Relaxed point defects in CuGe12Si16Sb3 (P1)

Each is one defect in a periodic cell, named by the atoms that it adds and removes. Nearby atoms may have rearranged, and its site needn't be the most stable one. Unless it was free, the lattice is the bulk crystal's, which may come from another functional.

Cu in place of one Ge atom (Cu3Ge23Sb6Si32, charge -1), loosely relaxed in r2SCAN:
64
Lattice="3.4578 9.9092 -0.0042 1.1478 1.1819 10.3982 13.763 -0.0031 -0.0042" pbc="T T T"
Sb 6.691 2.36 0.346
Sb 13.569 2.27 0.366
Si 11.177 3.215 0.507
Si 4.276 3.158 0.599
Si 4.324 5.447 1.17
Si 11.214 5.487 1.165
Si 9.044 6.439 1.252
Si 15.9 6.355 1.28
Si 15.976 8.682 1.722
Si 9.086 8.768 1.705
Si 6.872 9.504 1.965
Si 13.789 9.507 1.953
Si 3.252 1.938 2.337
Si 10.175 1.965 2.276
Si 14.805 2.738 2.591
Si 7.944 2.776 2.565
Si 7.959 5.115 2.949
Si 14.802 5.068 2.919
Ge 5.654 5.873 3.164
Ge 12.528 5.897 3.155
Ge 5.59 8.323 3.635
Ge 12.471 8.351 3.611
Si 10.156 9.084 3.781
Si 17.044 9.069 3.794
Si 6.761 1.505 4.219
Si 13.63 1.505 4.208
Ge 4.485 2.336 4.388
Ge 11.356 2.35 4.366
Si 4.47 4.706 4.914
Si 11.354 4.716 4.911
Ge 15.967 5.562 4.979
Ge 9.052 5.505 5.053
Si 9.057 7.873 5.546
Si 15.965 7.916 5.545
Si 6.829 8.697 5.686
Si 13.724 8.728 5.66
Si 3.32 1.123 6.126
Si 10.186 1.143 6.116
Ge 7.886 1.853 6.294
Ge 14.798 1.877 6.287
Ge 14.802 4.309 6.728
Ge 7.935 4.232 6.897
Si 5.65 5.036 6.929
Si 12.534 5.072 6.933
Ge 12.432 7.459 7.25
Ge 5.556 7.428 7.304
Si 10.158 8.223 7.588
Si 17.084 8.339 7.571
Ge 11.501 1.619 8.096
Ge 4.587 1.501 8.154
Ge 10.327 10.529 8.217
Ge 17.235 10.65 8.199
Ge 11.298 4.035 8.707
Ge 4.524 3.909 8.761
Ge 15.983 4.736 8.845
Cu 9.068 4.655 8.858
Ge 16.19 7.099 9.435
Ge 9.356 6.843 9.505
Sb 6.821 7.707 9.628
Sb 13.646 7.793 9.591
Sb 13.604 10.539 10.142
Sb 6.645 10.465 10.179
Cu 11.168 10.991 10.32
Cu 17.997 10.923 10.36

Cu in place of one Ge atom (Cu3Ge23Sb6Si32, charge -3), relaxed in r2SCAN:
64
Lattice="3.4578 9.9092 -0.0042 1.1478 1.1819 10.3982 13.763 -0.0031 -0.0042" pbc="T T T"
Sb 6.758 2.333 0.284
Sb 13.601 2.262 0.365
Si 11.19 3.184 0.487
Si 4.358 3.165 0.568
Si 4.348 5.456 1.127
Si 11.19 5.454 1.15
Si 9.002 6.364 1.219
Si 15.923 6.359 1.263
Si 9.128 8.658 1.716
Si 15.979 8.685 1.708
Si 6.94 9.49 1.945
Si 13.784 9.501 1.933
Si 3.316 1.939 2.301
Si 10.171 1.957 2.266
Si 7.92 2.723 2.546
Si 14.862 2.735 2.577
Si 7.961 5.061 2.885
Si 14.814 5.071 2.902
Ge 5.669 5.878 3.13
Ge 12.525 5.891 3.133
Ge 5.614 8.338 3.606
Ge 12.471 8.352 3.605
Si 10.147 9.081 3.792
Si 17.059 9.079 3.782
Si 6.804 1.504 4.214
Si 13.648 1.521 4.191
Ge 11.363 2.36 4.349
Ge 4.523 2.351 4.363
Si 4.48 4.725 4.891
Si 11.343 4.733 4.895
Ge 9.037 5.553 4.986
Ge 15.97 5.578 4.966
Si 9.097 7.92 5.548
Si 15.963 7.936 5.535
Si 6.85 8.727 5.666
Si 13.721 8.748 5.658
Si 3.337 1.157 6.108
Si 10.196 1.17 6.113
Ge 7.909 1.95 6.283
Ge 14.803 1.895 6.279
Ge 14.776 4.339 6.722
Ge 7.994 4.346 6.864
Si 5.678 5.076 6.892
Si 12.486 5.081 6.948
Ge 12.41 7.482 7.247
Ge 5.574 7.457 7.287
Si 17.098 8.341 7.557
Si 10.172 8.355 7.602
Ge 4.623 1.549 8.128
Ge 11.516 1.601 8.101
Ge 17.245 10.639 8.191
Ge 10.4 10.665 8.2
Ge 4.56 3.951 8.735
Ge 11.262 3.997 8.727
Ge 16.001 4.745 8.832
Cu 9.073 4.7 8.855
Ge 9.387 6.896 9.382
Ge 16.184 7.11 9.424
Sb 6.864 7.748 9.597
Sb 13.632 7.793 9.594
Sb 13.551 10.544 10.134
Sb 6.693 10.494 10.167
Cu 18.028 10.911 10.347
Cu 11.118 10.958 10.379

Cu in place of one Ge atom (Cu3Ge23Sb6Si32, charge -2, atomic moments summing to 0.6 μB), relaxed in r2SCAN:
64
Lattice="3.4578 9.9092 -0.0042 1.1478 1.1819 10.3982 13.763 -0.0031 -0.0042" pbc="T T T"
Sb 6.729 2.348 0.312
Sb 13.594 2.273 0.358
Si 11.193 3.202 0.489
Si 4.321 3.17 0.575
Si 4.342 5.46 1.141
Si 11.205 5.473 1.15
Si 9.028 6.412 1.223
Si 15.917 6.365 1.264
Si 9.112 8.724 1.709
Si 15.985 8.691 1.706
Si 6.908 9.506 1.946
Si 13.795 9.511 1.937
Si 3.292 1.947 2.312
Si 10.18 1.969 2.265
Si 7.939 2.759 2.549
Si 14.841 2.744 2.576
Si 7.969 5.099 2.907
Si 14.813 5.077 2.902
Ge 5.669 5.883 3.138
Ge 12.531 5.899 3.135
Ge 5.61 8.336 3.614
Ge 12.48 8.356 3.6
Si 10.163 9.091 3.781
Si 17.059 9.08 3.779
Si 6.792 1.515 4.21
Si 13.647 1.519 4.192
Ge 4.511 2.351 4.368
Ge 11.366 2.359 4.351
Si 4.481 4.724 4.892
Si 11.354 4.729 4.894
Ge 9.051 5.535 5.013
Ge 15.974 5.576 4.964
Si 9.085 7.903 5.539
Si 15.97 7.932 5.531
Si 6.847 8.718 5.669
Si 13.729 8.745 5.65
Si 3.336 1.146 6.109
Si 10.195 1.164 6.107
Ge 7.902 1.912 6.282
Ge 14.808 1.892 6.273
Ge 14.792 4.33 6.716
Ge 7.967 4.301 6.876
Si 5.667 5.065 6.899
Si 12.514 5.081 6.933
Ge 12.425 7.476 7.237
Ge 5.572 7.45 7.289
Si 10.168 8.292 7.59
Si 17.097 8.343 7.555
Ge 4.612 1.532 8.132
Ge 11.523 1.61 8.085
Ge 10.372 10.603 8.198
Ge 17.251 10.645 8.183
Ge 4.549 3.937 8.738
Ge 11.293 4.012 8.711
Cu 9.084 4.669 8.848
Ge 15.998 4.745 8.828
Ge 9.366 6.867 9.434
Ge 16.193 7.109 9.422
Sb 6.845 7.741 9.606
Sb 13.642 7.791 9.584
Sb 13.596 10.546 10.127
Sb 6.672 10.49 10.162
Cu 18.015 10.925 10.342
Cu 11.159 10.97 10.341

Cu in place of one Si atom (Cu3Ge24Sb6Si31, charge +1), loosely relaxed in r2SCAN:
64
Lattice="3.4578 9.9092 -0.0042 1.1478 1.1819 10.3982 13.763 -0.0031 -0.0042" pbc="T T T"
Sb 13.621 2.229 0.396
Sb 6.664 2.153 0.48
Si 11.21 3.119 0.586
Si 4.299 3.201 0.598
Si 11.21 5.382 1.173
Si 4.33 5.471 1.196
Si 9.094 6.381 1.177
Si 15.893 6.346 1.314
Si 15.953 8.665 1.737
Cu 8.87 8.52 1.879
Si 13.749 9.463 2.021
Si 6.902 9.622 1.996
Si 10.174 1.907 2.341
Si 3.25 2.015 2.349
Si 7.969 2.772 2.636
Si 14.799 2.785 2.631
Si 7.964 5.115 2.88
Si 14.77 5.103 2.966
Ge 5.674 5.914 3.166
Ge 12.489 5.891 3.179
Ge 12.381 8.335 3.632
Ge 5.595 8.368 3.614
Si 10.084 9.14 3.721
Si 17.028 9.078 3.805
Si 13.638 1.504 4.234
Si 6.771 1.517 4.267
Ge 11.366 2.328 4.418
Ge 4.501 2.379 4.41
Si 4.477 4.743 4.919
Si 11.337 4.694 4.927
Ge 9.064 5.542 4.993
Ge 15.953 5.577 5.017
Si 9.031 7.913 5.491
Si 15.927 7.928 5.554
Si 6.812 8.727 5.682
Si 13.676 8.696 5.685
Si 3.326 1.148 6.124
Si 10.204 1.1 6.157
Ge 14.803 1.897 6.309
Ge 7.914 1.834 6.373
Ge 7.882 4.266 6.764
Ge 14.778 4.318 6.771
Si 12.477 5.049 6.963
Si 5.615 5.078 6.958
Ge 12.399 7.431 7.287
Ge 5.546 7.458 7.293
Si 10.132 8.243 7.542
Si 17.067 8.315 7.588
Ge 4.568 1.539 8.161
Ge 11.494 1.488 8.195
Ge 10.292 10.52 8.239
Ge 17.292 10.601 8.205
Ge 4.529 3.931 8.781
Ge 11.39 3.877 8.789
Ge 9.05 4.611 8.884
Ge 15.981 4.733 8.874
Ge 9.287 6.96 9.437
Ge 16.198 7.085 9.468
Sb 6.767 7.74 9.63
Sb 13.641 7.682 9.617
Sb 13.549 10.405 10.215
Sb 6.684 10.474 10.181
Cu 11.094 10.791 10.386
Cu 18.011 10.884 10.382

Cu in place of one Si atom (Cu3Ge24Sb6Si31, charge -1), relaxed in r2SCAN:
64
Lattice="3.4578 9.9092 -0.0042 1.1478 1.1819 10.3982 13.763 -0.0031 -0.0042" pbc="T T T"
Sb 13.58 2.257 0.37
Sb 6.63 2.369 0.361
Cu 4.256 3.136 0.561
Si 11.189 3.205 0.558
Si 11.178 5.487 1.164
Si 4.335 5.274 1.252
Si 15.955 6.305 1.293
Si 8.988 6.401 1.277
Si 9.026 8.738 1.722
Si 15.962 8.674 1.715
Si 13.769 9.507 1.969
Si 6.836 9.558 1.985
Si 3.229 2.024 2.265
Si 10.164 1.959 2.306
Si 7.942 2.765 2.546
Si 14.783 2.737 2.618
Si 7.907 5.094 2.934
Si 14.776 5.074 2.926
Ge 5.626 5.902 3.16
Ge 12.501 5.905 3.16
Ge 5.548 8.33 3.629
Ge 12.435 8.358 3.624
Si 10.121 9.095 3.789
Si 17.002 9.067 3.808
Si 6.731 1.534 4.186
Si 13.591 1.509 4.222
Ge 4.438 2.345 4.34
Ge 11.34 2.359 4.39
Si 4.461 4.706 4.914
Si 11.321 4.731 4.908
Ge 9.046 5.579 5.001
Ge 15.946 5.562 4.992
Si 9.03 7.933 5.544
Si 15.921 7.918 5.562
Si 6.778 8.703 5.674
Si 13.682 8.733 5.676
Si 3.279 1.105 6.1
Si 10.165 1.159 6.117
Ge 7.874 1.886 6.283
Ge 14.762 1.872 6.294
Ge 14.771 4.307 6.744
Ge 7.866 4.317 6.756
Si 12.504 5.1 6.922
Si 5.562 5.043 6.958
Ge 5.516 7.432 7.312
Ge 12.393 7.482 7.286
Si 10.14 8.331 7.576
Si 17.044 8.32 7.588
Ge 4.555 1.522 8.077
Ge 11.469 1.55 8.121
Ge 10.317 10.631 8.2
Ge 17.226 10.628 8.226
Ge 11.426 3.942 8.731
Ge 4.578 3.851 8.831
Ge 2.265 4.684 8.829
Ge 9.119 4.707 8.845
Ge 16.193 7.047 9.458
Ge 9.243 7.082 9.454
Sb 13.638 7.782 9.613
Sb 6.688 7.701 9.676
Sb 6.674 10.469 10.165
Sb 13.525 10.553 10.166
Cu 18.021 10.91 10.368
Cu 11.096 10.971 10.36

Cu in place of one Si atom (Cu3Ge24Sb6Si31, charge -3), relaxed in r2SCAN:
64
Lattice="3.4578 9.9092 -0.0042 1.1478 1.1819 10.3982 13.763 -0.0031 -0.0042" pbc="T T T"
Sb 6.603 2.28 0.375
Sb 13.625 2.267 0.363
Cu 4.27 3.16 0.579
Si 11.212 3.177 0.559
Si 4.302 5.3 1.151
Si 11.194 5.452 1.161
Si 8.998 6.348 1.28
Si 15.957 6.359 1.292
Si 9.067 8.675 1.725
Si 15.976 8.676 1.718
Si 6.883 9.506 2.027
Si 13.794 9.494 1.964
Si 3.343 1.959 2.24
Si 10.181 1.935 2.316
Si 7.946 2.71 2.523
Si 14.882 2.699 2.597
Si 7.895 5.037 2.907
Si 14.82 5.045 2.901
Ge 5.6 5.864 3.101
Ge 12.536 5.873 3.152
Ge 5.594 8.281 3.635
Ge 12.467 8.335 3.622
Si 10.151 9.069 3.796
Si 17.049 9.061 3.798
Si 6.758 1.514 4.188
Si 13.65 1.506 4.205
Ge 4.453 2.318 4.361
Ge 11.38 2.338 4.388
Si 4.486 4.696 4.876
Si 11.334 4.714 4.901
Ge 9.05 5.564 4.975
Ge 15.965 5.554 4.976
Si 15.954 7.914 5.548
Si 9.064 7.923 5.552
Si 6.812 8.721 5.679
Si 13.711 8.722 5.677
Si 3.336 1.125 6.133
Si 10.188 1.15 6.126
Ge 7.894 1.89 6.283
Ge 14.8 1.876 6.287
Ge 14.782 4.319 6.742
Ge 7.886 4.328 6.751
Si 5.577 5.074 6.923
Si 12.502 5.089 6.922
Ge 5.559 7.462 7.299
Ge 12.413 7.474 7.292
Si 10.167 8.347 7.588
Si 17.074 8.334 7.575
Ge 11.485 1.535 8.14
Ge 4.592 1.599 8.106
Ge 17.257 10.641 8.223
Ge 10.339 10.657 8.211
Ge 11.396 3.941 8.739
Ge 4.634 3.95 8.836
Ge 2.291 4.711 8.818
Ge 9.075 4.707 8.89
Ge 9.254 7.089 9.442
Ge 16.227 7.062 9.453
Sb 13.681 7.739 9.614
Sb 6.71 7.781 9.677
Sb 6.749 10.537 10.182
Sb 13.534 10.499 10.182
Cu 11.125 10.911 10.37
Cu 18.063 10.908 10.374

Cu in place of one Si atom (Cu3Ge24Sb6Si31, charge -2, atomic moments summing to 0.6 μB), relaxed in r2SCAN:
64
Lattice="3.4578 9.9092 -0.0042 1.1478 1.1819 10.3982 13.763 -0.0031 -0.0042" pbc="T T T"
Sb 6.632 2.341 0.367
Sb 13.617 2.262 0.364
Cu 4.268 3.143 0.565
Si 11.213 3.187 0.558
Si 4.335 5.284 1.2
Si 11.195 5.466 1.163
Si 15.967 6.325 1.293
Si 9.003 6.374 1.276
Si 9.059 8.708 1.721
Si 15.986 8.668 1.715
Si 6.87 9.531 2.003
Si 13.797 9.491 1.966
Si 10.189 1.938 2.311
Si 3.297 1.99 2.258
Si 7.962 2.732 2.537
Si 14.843 2.714 2.608
Si 7.916 5.061 2.92
Si 14.809 5.054 2.915
Ge 5.628 5.88 3.131
Ge 12.532 5.886 3.154
Ge 5.583 8.304 3.629
Ge 12.461 8.342 3.622
Si 10.147 9.078 3.792
Si 17.037 9.059 3.803
Si 6.758 1.52 4.188
Si 13.635 1.503 4.213
Ge 4.458 2.327 4.354
Ge 11.374 2.342 4.389
Si 4.484 4.698 4.891
Si 11.342 4.716 4.901
Ge 9.062 5.565 4.988
Ge 15.967 5.557 4.983
Si 9.058 7.922 5.546
Si 15.951 7.914 5.556
Si 6.806 8.708 5.674
Si 13.709 8.723 5.674
Si 3.319 1.111 6.116
Si 10.189 1.149 6.121
Ge 7.896 1.881 6.284
Ge 14.793 1.873 6.29
Ge 7.885 4.317 6.749
Ge 14.787 4.312 6.741
Si 5.58 5.056 6.936
Si 12.514 5.091 6.92
Ge 5.549 7.444 7.303
Ge 12.416 7.474 7.289
Si 10.165 8.332 7.58
Si 17.072 8.327 7.582
Ge 11.492 1.536 8.128
Ge 4.586 1.554 8.09
Ge 10.341 10.638 8.205
Ge 17.258 10.633 8.226
Ge 11.427 3.935 8.733
Ge 4.617 3.898 8.825
Ge 2.289 4.699 8.819
Ge 9.114 4.702 8.858
Ge 9.261 7.08 9.445
Ge 16.222 7.055 9.455
Sb 13.669 7.759 9.616
Sb 6.712 7.734 9.672
Sb 6.725 10.493 10.169
Sb 13.542 10.526 10.173
Cu 18.058 10.908 10.373
Cu 11.12 10.951 10.364

Cu in place of one Sb atom (Cu3Ge24Sb5Si32, charge +2), relaxed in r2SCAN:
64
Lattice="3.4578 9.9092 -0.0042 1.1478 1.1819 10.3982 13.763 -0.0031 -0.0042" pbc="T T T"
Sb 13.603 2.269 0.38
Cu 6.768 2.406 0.47
Si 4.518 2.982 0.546
Si 11.205 3.211 0.558
Si 4.378 5.305 1.15
Si 11.223 5.488 1.171
Si 15.971 6.29 1.265
Si 9.033 6.373 1.25
Si 16.001 8.641 1.698
Si 9.048 8.719 1.721
Si 6.831 9.502 1.969
Si 13.811 9.524 1.972
Si 3.314 1.927 2.288
Si 10.184 1.959 2.299
Si 7.933 2.681 2.461
Si 14.857 2.745 2.593
Si 7.936 5.034 2.924
Si 14.822 5.069 2.929
Ge 5.654 5.834 3.146
Ge 12.551 5.9 3.154
Ge 5.573 8.274 3.617
Ge 12.488 8.34 3.621
Si 10.18 9.096 3.771
Si 17.036 9.065 3.789
Si 6.773 1.517 4.182
Si 13.645 1.499 4.188
Ge 4.493 2.325 4.38
Ge 11.387 2.359 4.391
Si 4.477 4.683 4.909
Si 11.372 4.724 4.907
Ge 9.097 5.544 4.997
Ge 15.973 5.558 4.994
Si 9.047 7.907 5.527
Si 15.945 7.913 5.544
Si 6.808 8.693 5.664
Si 13.717 8.733 5.676
Si 3.3 1.111 6.091
Si 10.211 1.148 6.116
Ge 7.927 1.905 6.295
Ge 14.777 1.896 6.299
Ge 7.917 4.308 6.807
Ge 14.786 4.314 6.754
Si 5.622 5.054 6.941
Si 12.507 5.11 6.944
Ge 5.532 7.435 7.278
Ge 12.417 7.498 7.281
Si 10.164 8.316 7.581
Si 17.066 8.321 7.569
Ge 4.505 1.55 8.143
Ge 11.479 1.594 8.145
Ge 17.245 10.613 8.205
Ge 10.269 10.655 8.186
Ge 4.538 3.92 8.781
Ge 11.397 3.958 8.755
Ge 15.984 4.751 8.864
Ge 9.02 4.567 8.999
Ge 9.273 6.983 9.443
Ge 16.163 7.118 9.45
Sb 6.75 7.685 9.608
Sb 13.608 7.851 9.623
Sb 6.631 10.413 10.161
Sb 13.512 10.635 10.209
Cu 7.583 1.24 10.373
Cu 17.997 10.94 10.354

Cu in place of one Sb atom (Cu3Ge24Sb5Si32, charge -2), relaxed in r2SCAN:
64
Lattice="3.4578 9.9092 -0.0042 1.1478 1.1819 10.3982 13.763 -0.0031 -0.0042" pbc="T T T"
Sb 6.679 2.296 0.344
Sb 13.633 2.197 0.362
Si 11.213 3.167 0.546
Si 4.29 3.266 0.578
Si 4.372 5.588 0.998
Si 11.158 5.468 1.153
Si 8.965 6.387 1.214
Si 15.921 6.311 1.314
Si 15.986 8.647 1.717
Si 9.084 8.707 1.701
Si 6.882 9.514 1.96
Si 13.793 9.478 1.956
Si 3.311 1.941 2.304
Si 10.176 1.933 2.292
Si 14.846 2.734 2.586
Si 7.947 2.766 2.551
Si 7.902 5.102 2.9
Si 14.779 5.063 2.93
Ge 5.587 5.876 3.097
Ge 12.5 5.88 3.155
Ge 12.469 8.334 3.621
Ge 5.614 8.314 3.659
Si 10.162 9.09 3.778
Si 17.062 9.059 3.797
Si 6.777 1.528 4.187
Si 13.658 1.499 4.201
Ge 4.484 2.34 4.385
Ge 11.38 2.343 4.366
Si 4.476 4.701 4.905
Si 11.323 4.714 4.907
Ge 9.048 5.584 4.983
Ge 15.957 5.556 4.996
Si 9.068 7.944 5.54
Si 15.983 7.913 5.566
Si 6.805 8.661 5.741
Si 13.739 8.711 5.679
Si 3.339 1.097 6.134
Si 10.215 1.14 6.112
Ge 7.931 1.908 6.271
Ge 14.81 1.865 6.29
Ge 7.877 4.329 6.747
Ge 14.778 4.302 6.752
Si 5.592 5.096 6.928
Si 12.487 5.084 6.938
Ge 12.413 7.472 7.274
Ge 5.711 7.407 7.542
Si 10.176 8.341 7.583
Si 17.182 8.267 7.572
Ge 11.511 1.524 8.133
Ge 4.567 1.476 8.191
Ge 17.286 10.585 8.202
Ge 10.366 10.657 8.158
Ge 11.342 3.954 8.749
Ge 4.538 3.887 8.769
Ge 15.998 4.733 8.852
Ge 9.033 4.883 8.858
Ge 8.998 7.314 9.408
Ge 16.211 7.095 9.458
Sb 13.646 7.745 9.605
Cu 6.691 7.669 9.675
Sb 6.792 10.127 10.163
Sb 13.556 10.491 10.163
Cu 11.129 10.942 10.324
Cu 18.121 10.826 10.359

Cu in place of one Sb atom (Cu3Ge24Sb5Si32, charge -4), relaxed in r2SCAN:
64
Lattice="3.4578 9.9092 -0.0042 1.1478 1.1819 10.3982 13.763 -0.0031 -0.0042" pbc="T T T"
Sb 6.693 2.277 0.334
Sb 13.614 2.191 0.351
Si 11.214 3.179 0.547
Si 4.293 3.245 0.592
Si 4.449 5.561 0.98
Si 11.169 5.455 1.17
Si 8.98 6.35 1.206
Si 15.984 6.302 1.302
Si 15.991 8.645 1.705
Si 9.07 8.667 1.717
Si 6.855 9.465 1.888
Si 13.798 9.464 1.952
Si 3.315 1.89 2.276
Si 10.177 1.924 2.287
Si 14.857 2.717 2.569
Si 7.947 2.751 2.556
Si 7.919 5.089 2.911
Si 14.82 5.055 2.917
Ge 5.595 5.855 3.111
Ge 12.53 5.862 3.156
Ge 5.621 8.312 3.611
Ge 12.455 8.33 3.618
Si 17.06 9.048 3.788
Si 10.136 9.069 3.792
Si 6.767 1.516 4.191
Si 13.658 1.494 4.194
Ge 11.372 2.338 4.369
Ge 4.475 2.354 4.361
Si 4.509 4.716 4.939
Si 11.332 4.715 4.915
Ge 9.051 5.587 5
Ge 15.976 5.563 4.994
Si 15.965 7.927 5.561
Si 9.058 7.954 5.572
Si 6.78 8.686 5.708
Si 13.715 8.71 5.665
Si 3.348 1.123 6.113
Si 10.181 1.141 6.11
Ge 7.892 1.912 6.29
Ge 14.81 1.87 6.287
Ge 7.882 4.345 6.779
Ge 14.786 4.313 6.754
Si 12.494 5.092 6.949
Si 5.614 5.186 6.966
Ge 12.383 7.489 7.282
Si 17.163 8.296 7.545
Ge 5.714 7.526 7.561
Si 10.132 8.312 7.642
Ge 11.506 1.522 8.108
Ge 4.534 1.526 8.187
Ge 10.316 10.648 8.187
Ge 17.267 10.602 8.212
Ge 4.568 3.932 8.755
Ge 11.366 3.92 8.752
Ge 16.011 4.744 8.86
Ge 9.097 4.874 8.871
Ge 16.233 7.112 9.449
Ge 8.971 7.239 9.469
Sb 13.655 7.737 9.611
Cu 6.703 7.69 9.666
Sb 6.721 10.164 10.108
Sb 13.553 10.489 10.157
Cu 18.103 10.849 10.356
Cu 11.123 10.913 10.351

Cu in place of one Sb atom (Cu3Ge24Sb5Si32, charge +1, atomic moments summing to 0.6 μB), loosely relaxed in r2SCAN:
64
Lattice="3.4578 9.9092 -0.0042 1.1478 1.1819 10.3982 13.763 -0.0031 -0.0042" pbc="T T T"
Sb 13.604 2.26 0.379
Cu 6.743 2.428 0.462
Si 4.507 2.981 0.568
Si 11.213 3.206 0.551
Si 4.363 5.306 1.154
Si 11.219 5.485 1.166
Si 15.954 6.292 1.273
Si 9.028 6.374 1.253
Si 15.979 8.639 1.694
Si 9.045 8.722 1.713
Si 6.839 9.492 1.976
Si 13.801 9.512 1.969
Si 3.296 1.923 2.297
Si 10.183 1.954 2.294
Si 7.931 2.676 2.441
Si 14.847 2.737 2.597
Si 7.939 5.028 2.919
Si 14.818 5.06 2.929
Ge 5.655 5.834 3.145
Ge 12.546 5.901 3.151
Ge 5.57 8.278 3.62
Ge 12.477 8.344 3.616
Si 10.167 9.093 3.773
Si 17.03 9.062 3.781
Si 6.775 1.517 4.174
Si 13.644 1.494 4.197
Ge 4.493 2.325 4.378
Ge 11.384 2.358 4.385
Si 4.483 4.685 4.912
Si 11.373 4.723 4.903
Ge 9.092 5.541 5.002
Ge 15.976 5.557 4.993
Si 9.048 7.912 5.528
Si 15.945 7.915 5.54
Si 6.808 8.696 5.669
Si 13.713 8.736 5.67
Si 3.303 1.117 6.096
Si 10.209 1.151 6.114
Ge 7.927 1.909 6.29
Ge 14.783 1.891 6.303
Ge 14.792 4.316 6.749
Ge 7.932 4.312 6.821
Si 12.516 5.112 6.936
Si 5.629 5.052 6.951
Ge 5.534 7.436 7.286
Ge 12.419 7.499 7.279
Si 10.163 8.318 7.583
Si 17.063 8.324 7.568
Ge 4.522 1.553 8.142
Ge 11.491 1.587 8.133
Ge 17.24 10.618 8.207
Ge 10.275 10.661 8.186
Ge 11.413 3.963 8.738
Ge 4.536 3.926 8.795
Ge 15.982 4.752 8.864
Ge 9.049 4.551 9.021
Ge 9.289 6.972 9.44
Ge 16.16 7.118 9.45
Sb 6.762 7.692 9.616
Sb 13.608 7.86 9.622
Sb 6.64 10.435 10.165
Sb 13.516 10.642 10.193
Cu 7.586 1.235 10.377
Cu 18.003 10.928 10.361

Cu in place of one Sb atom (Cu3Ge24Sb5Si32, charge -1, atomic moments summing to 0.6 μB), relaxed in r2SCAN:
64
Lattice="3.4578 9.9092 -0.0042 1.1478 1.1819 10.3982 13.763 -0.0031 -0.0042" pbc="T T T"
Sb 13.61 2.223 0.374
Sb 6.69 2.291 0.351
Si 11.197 3.183 0.549
Si 4.306 3.262 0.565
Si 4.394 5.586 1.002
Si 11.159 5.479 1.153
Si 8.962 6.386 1.217
Si 15.947 6.333 1.292
Si 9.077 8.703 1.7
Si 16.018 8.665 1.729
Si 13.802 9.499 1.934
Si 6.876 9.52 1.973
Si 10.173 1.944 2.295
Si 3.306 1.952 2.303
Si 7.946 2.768 2.559
Si 14.847 2.751 2.587
Si 7.909 5.101 2.907
Si 14.793 5.087 2.928
Ge 5.601 5.876 3.093
Ge 12.507 5.89 3.15
Ge 12.482 8.341 3.606
Ge 5.619 8.31 3.673
Si 10.165 9.088 3.773
Si 17.078 9.066 3.812
Si 6.776 1.522 4.192
Si 13.653 1.512 4.201
Ge 4.488 2.337 4.382
Ge 11.374 2.349 4.369
Si 4.47 4.694 4.901
Si 11.328 4.721 4.903
Ge 9.05 5.579 4.989
Ge 15.963 5.56 4.997
Si 9.07 7.939 5.536
Si 15.979 7.915 5.566
Si 6.811 8.653 5.746
Si 13.735 8.712 5.676
Si 3.328 1.088 6.135
Si 10.212 1.136 6.114
Ge 7.917 1.898 6.283
Ge 14.809 1.871 6.281
Ge 7.879 4.32 6.752
Ge 14.772 4.304 6.755
Si 5.592 5.077 6.921
Si 12.485 5.086 6.937
Ge 12.412 7.472 7.274
Ge 5.703 7.39 7.53
Si 3.419 8.264 7.575
Si 10.169 8.331 7.581
Ge 11.505 1.528 8.133
Ge 4.538 1.467 8.193
Ge 10.349 10.639 8.179
Ge 17.28 10.583 8.186
Ge 11.347 3.954 8.748
Ge 4.525 3.877 8.772
Ge 15.992 4.727 8.851
Ge 9.04 4.863 8.859
Ge 9.014 7.286 9.414
Ge 16.207 7.092 9.455
Cu 6.702 7.665 9.647
Sb 13.646 7.744 9.603
Sb 6.775 10.087 10.203
Sb 13.551 10.493 10.155
Cu 11.125 10.941 10.332
Cu 18.108 10.856 10.334

Cu in place of one Sb atom (Cu3Ge24Sb5Si32, charge -3, atomic moments summing to 0.6 μB), relaxed in r2SCAN:
64
Lattice="3.4578 9.9092 -0.0042 1.1478 1.1819 10.3982 13.763 -0.0031 -0.0042" pbc="T T T"
Sb 6.687 2.289 0.337
Sb 13.628 2.198 0.354
Si 11.213 3.167 0.549
Si 4.292 3.252 0.591
Si 4.418 5.568 0.997
Si 11.17 5.459 1.16
Si 8.978 6.367 1.214
Si 15.959 6.301 1.309
Si 15.992 8.64 1.714
Si 9.08 8.689 1.707
Si 6.87 9.488 1.927
Si 13.798 9.468 1.95
Si 3.312 1.913 2.291
Si 10.173 1.924 2.292
Si 14.849 2.724 2.58
Si 7.945 2.76 2.554
Si 7.909 5.096 2.905
Si 14.8 5.058 2.923
Ge 5.589 5.861 3.113
Ge 12.516 5.872 3.156
Ge 5.619 8.311 3.63
Ge 12.461 8.334 3.618
Si 17.062 9.049 3.795
Si 10.146 9.078 3.786
Si 6.768 1.521 4.187
Si 13.656 1.492 4.2
Ge 4.475 2.346 4.374
Ge 11.376 2.342 4.368
Si 4.491 4.705 4.927
Si 11.325 4.716 4.91
Ge 9.047 5.587 4.991
Ge 15.967 5.559 4.995
Si 9.06 7.95 5.557
Si 15.971 7.919 5.564
Si 6.788 8.673 5.719
Si 13.725 8.711 5.671
Si 3.341 1.109 6.122
Si 10.198 1.141 6.112
Ge 7.911 1.911 6.278
Ge 14.808 1.867 6.289
Ge 7.876 4.338 6.76
Ge 14.781 4.308 6.753
Si 12.489 5.089 6.942
Si 5.6 5.145 6.95
Ge 12.396 7.482 7.278
Ge 5.713 7.473 7.545
Si 10.151 8.328 7.613
Si 17.17 8.28 7.556
Ge 11.506 1.524 8.123
Ge 4.553 1.51 8.181
Ge 17.273 10.593 8.206
Ge 10.342 10.653 8.17
Ge 4.555 3.914 8.765
Ge 11.352 3.94 8.75
Ge 16.006 4.741 8.853
Ge 9.062 4.883 8.863
Ge 8.988 7.282 9.445
Ge 16.223 7.105 9.455
Sb 13.652 7.744 9.606
Cu 6.692 7.681 9.67
Sb 6.772 10.149 10.128
Sb 13.553 10.488 10.159
Cu 11.127 10.93 10.335
Cu 18.116 10.834 10.358
